Relaxed structures: Fm-3m Co2FeAl(110) on Fm-3m Au(110)

1 cell of Co2FeAl(110) on 2 of Au(110), with [1-10] along [001]; the film is strained by +3.0% and +3.0% in the plane and −3.3% along its normal. The learned potential PET-MAD placed the film on the substrate, for up to three pairs of terminations. DFT then relaxed up to 6 Å on each side of the interface, with the rest of the substrate held and the rest of the film rigid, and the same atoms of each slab alone.

The interface (6 Al, 16 Au, 12 Co and 6 Fe atoms), relaxed in r2SCAN+rVV10:
40
Lattice="0 4.1116 0 -5.8147 0 0 0 0 35.84" pbc="T T F"
Au -4.355 2.052 7.029
Au -1.448 2.052 7.029
Au -5.81 4.108 8.288
Au -2.903 4.108 8.288
Au -4.357 2.054 9.872
Au -1.45 2.054 9.872
Au -5.813 0.001 11.286
Au -2.906 0.001 11.286
Au -4.357 2.045 12.751
Au -1.452 2.045 12.75
Au -5.808 4.091 14.178
Au -2.901 4.091 14.194
Au -4.348 2.032 15.674
Au -1.44 2.032 15.674
Au -5.8 4.082 17.048
Au -2.893 0.003 17.083
Al -2.892 1.901 19.014
Fe -5.8 1.892 19.134
Co -4.377 3.929 19.171
Co -1.408 3.929 19.17
Co -4.34 1.879 21.046
Co -1.445 1.879 21.046
Al -5.8 3.934 21.117
Fe -2.892 3.932 21.07
Fe -5.799 1.877 23.029
Al -2.892 1.877 23.036
Co -4.342 3.934 23.043
Co -1.442 3.934 23.043
Co -4.346 1.875 24.999
Co -1.438 1.875 24.999
Al -5.799 3.931 24.999
Fe -2.892 3.931 24.999
Fe -5.799 1.875 26.928
Al -2.892 1.875 26.928
Co -4.346 3.931 26.928
Co -1.438 3.931 26.928
Co -4.346 1.875 28.857
Co -1.438 1.875 28.857
Al -5.799 3.931 28.857
Fe -2.892 3.931 28.857

The strained slab of Fm-3m Co2FeAl(110) alone (6 Al, 12 Co and 6 Fe atoms), relaxed in r2SCAN+rVV10:
24
Lattice="0 4.1116 0 -5.8147 0 0 0 0 23.04" pbc="T T F"
Al -2.87 1.76 6.581
Co -4.321 3.816 6.597
Co -1.419 3.816 6.597
Fe -5.777 1.76 6.699
Fe -2.87 3.815 8.54
Co -4.328 1.759 8.555
Co -1.411 1.759 8.555
Al -5.777 3.815 8.573
Fe -5.777 1.759 10.53
Al -2.87 1.759 10.528
Co -4.319 3.815 10.519
Co -1.421 3.815 10.519
Co -4.323 1.758 12.484
Co -1.416 1.758 12.484
Al -5.777 3.814 12.484
Fe -2.87 3.814 12.484
Fe -5.777 1.758 14.413
Al -2.87 1.758 14.413
Co -4.323 3.814 14.413
Co -1.416 3.814 14.413
Co -4.323 1.758 16.342
Co -1.416 1.758 16.342
Al -5.777 3.814 16.342
Fe -2.87 3.814 16.342
